Relaxed structures: R-3m Sb(0001) on Fm-3m Cu(100)

6 cells of Sb(0001) on 15 of Cu(100), with [10-10] along [011]; the film is strained by +1.0% and −2.8% in the plane and +1.2% along its normal. The learned potential PET-MAD placed the film on the substrate, for up to three pairs of terminations. DFT then relaxed up to 6 Å on each side of the interface, with the rest of the substrate held and the rest of the film rigid, and the same atoms of each slab alone.

The interface (Cu105Sb48), relaxed in r2SCAN+rVV10:
153
Lattice="7.5718 0 0 0 12.6197 0 0 0 40.32" pbc="T T F"
Cu 0 2.523 7.307
Cu 2.524 2.523 7.307
Cu 5.048 2.523 7.307
Cu 0 5.047 7.307
Cu 2.524 5.047 7.307
Cu 5.048 5.047 7.307
Cu 0 7.571 7.307
Cu 2.524 7.571 7.307
Cu 5.048 7.571 7.307
Cu 0 10.095 7.307
Cu 2.524 10.095 7.307
Cu 5.048 10.095 7.307
Cu 0 12.618 7.307
Cu 2.524 12.618 7.307
Cu 5.048 12.618 7.307
Cu 1.261 1.261 9.025
Cu 3.785 1.261 9.025
Cu 6.309 1.261 9.025
Cu 1.261 3.784 9.025
Cu 3.785 3.784 9.025
Cu 6.309 3.784 9.025
Cu 1.261 6.308 9.025
Cu 3.785 6.308 9.025
Cu 6.309 6.308 9.025
Cu 1.261 8.832 9.025
Cu 3.785 8.832 9.025
Cu 6.309 8.832 9.025
Cu 1.261 11.356 9.025
Cu 3.785 11.356 9.025
Cu 6.309 11.356 9.025
Cu 0.001 0.001 10.803
Cu 2.525 0.001 10.803
Cu 5.048 0.001 10.803
Cu 0.001 2.525 10.803
Cu 2.525 2.525 10.803
Cu 5.048 2.525 10.803
Cu 0.001 5.049 10.803
Cu 2.525 5.049 10.803
Cu 5.048 5.049 10.803
Cu 0.001 7.573 10.803
Cu 2.525 7.573 10.803
Cu 5.048 7.573 10.803
Cu 0.001 10.097 10.803
Cu 2.525 10.097 10.803
Cu 5.048 10.097 10.803
Cu 1.262 1.262 12.557
Cu 3.786 1.262 12.557
Cu 6.31 1.262 12.557
Cu 1.262 3.786 12.557
Cu 3.786 3.786 12.557
Cu 6.31 3.786 12.557
Cu 1.262 6.31 12.557
Cu 3.786 6.31 12.557
Cu 6.31 6.31 12.557
Cu 1.262 8.834 12.557
Cu 3.786 8.834 12.557
Cu 6.31 8.834 12.557
Cu 1.262 11.358 12.557
Cu 3.786 11.358 12.557
Cu 6.31 11.358 12.557
Cu 2.517 0.005 14.322
Cu 5.056 0.007 14.327
Cu 7.571 0.008 14.349
Cu 2.524 2.526 14.336
Cu 5.048 2.526 14.337
Cu 7.571 2.525 14.338
Cu 2.516 5.044 14.323
Cu 5.057 5.043 14.328
Cu 0.001 7.567 14.33
Cu 2.521 7.568 14.324
Cu 5.051 7.57 14.328
Cu 0.001 10.1 14.331
Cu 2.521 10.1 14.322
Cu 5.051 10.097 14.326
Cu 7.571 5.041 14.351
Cu 1.275 1.27 16.123
Cu 3.784 1.251 16.116
Cu 6.296 1.274 16.133
Cu 1.272 3.78 16.128
Cu 3.786 3.803 16.116
Cu 6.297 3.775 16.139
Cu 1.268 6.31 16.117
Cu 3.786 6.299 16.084
Cu 6.306 6.31 16.118
Cu 1.27 8.834 16.093
Cu 3.779 8.836 16.097
Cu 6.309 8.832 16.096
Cu 1.271 11.359 16.112
Cu 3.786 11.368 16.081
Cu 6.304 11.358 16.112
Cu 0.003 5.051 17.836
Cu 5.06 7.594 17.841
Cu 5.059 10.077 17.844
Cu 0.003 12.608 17.828
Cu 0.005 2.516 17.927
Cu 2.513 2.528 17.871
Cu 5.041 2.525 17.887
Cu 2.526 5.067 17.913
Cu 5.05 5.064 17.907
Cu 0.005 7.567 17.874
Cu 2.509 7.582 17.856
Cu 0.004 10.105 17.857
Cu 2.51 10.091 17.862
Cu 2.524 12.609 17.908
Cu 5.052 12.612 17.899
Sb 3.827 11.097 19.945
Sb 3.821 6.694 19.971
Sb 3.767 2.597 20.166
Sb 0.058 8.895 20.163
Sb 0.027 0.532 20.259
Sb 0.016 4.676 20.289
Sb 2.582 8.903 21.617
Sb 2.536 0.474 21.735
Sb 2.533 4.706 21.748
Sb 6.295 11.002 21.738
Sb 6.283 2.595 21.814
Sb 6.288 6.815 21.757
Sb 5.032 0.476 23.942
Sb 1.244 2.591 23.891
Sb 5.035 4.712 23.942
Sb 1.222 6.826 23.888
Sb 5.018 8.909 23.942
Sb 1.218 10.986 23.888
Sb 7.523 0.491 25.476
Sb 3.738 2.595 25.476
Sb 7.523 4.698 25.476
Sb 3.738 6.801 25.476
Sb 7.523 8.905 25.476
Sb 3.738 11.008 25.476
Sb 2.488 0.49 27.76
Sb 6.274 2.594 27.76
Sb 2.488 4.697 27.76
Sb 6.274 6.8 27.76
Sb 2.488 8.904 27.76
Sb 6.274 11.007 27.76
Sb 4.986 0.492 29.27
Sb 1.2 2.595 29.27
Sb 4.986 4.698 29.27
Sb 1.2 6.802 29.27
Sb 4.986 8.905 29.27
Sb 1.2 11.008 29.27
Sb 7.453 0.49 31.625
Sb 3.667 2.594 31.625
Sb 7.453 4.697 31.625
Sb 3.667 6.8 31.625
Sb 7.453 8.903 31.625
Sb 3.667 11.007 31.625
Sb 2.376 0.489 33.147
Sb 6.162 2.592 33.147
Sb 2.376 4.695 33.147
Sb 6.162 6.798 33.147
Sb 2.376 8.902 33.147
Sb 6.162 11.005 33.147

The strained slab of R-3m Sb(0001) alone (Sb48), relaxed in r2SCAN+rVV10:
48
Lattice="7.5718 0 0 0 12.6197 0 0 0 26.88" pbc="T T F"
Sb 0.019 0.505 6.905
Sb 3.805 2.608 6.905
Sb 0.019 4.711 6.905
Sb 3.805 6.814 6.905
Sb 0.019 8.918 6.905
Sb 3.805 11.021 6.905
Sb 2.532 0.504 8.437
Sb 6.318 2.608 8.437
Sb 2.532 4.711 8.437
Sb 6.318 6.814 8.437
Sb 2.532 8.918 8.437
Sb 6.318 11.021 8.437
Sb 4.991 0.503 10.77
Sb 1.205 2.606 10.77
Sb 4.991 4.71 10.77
Sb 1.205 6.813 10.77
Sb 4.991 8.916 10.77
Sb 1.205 11.02 10.77
Sb 7.498 0.503 12.294
Sb 3.712 2.606 12.294
Sb 7.498 4.71 12.294
Sb 3.712 6.813 12.294
Sb 7.498 8.916 12.294
Sb 3.712 11.02 12.294
Sb 2.463 0.502 14.578
Sb 6.248 2.606 14.578
Sb 2.463 4.709 14.578
Sb 6.248 6.812 14.578
Sb 2.463 8.915 14.578
Sb 6.248 11.019 14.578
Sb 4.96 0.503 16.088
Sb 1.174 2.607 16.088
Sb 4.96 4.71 16.088
Sb 1.174 6.813 16.088
Sb 4.96 8.917 16.088
Sb 1.174 11.02 16.088
Sb 7.427 0.502 18.443
Sb 3.641 2.605 18.443
Sb 7.427 4.709 18.443
Sb 3.641 6.812 18.443
Sb 7.427 8.915 18.443
Sb 3.641 11.018 18.443
Sb 2.35 0.5 19.965
Sb 6.136 2.604 19.965
Sb 2.35 4.707 19.965
Sb 6.136 6.81 19.965
Sb 2.35 8.914 19.965
Sb 6.136 11.017 19.965
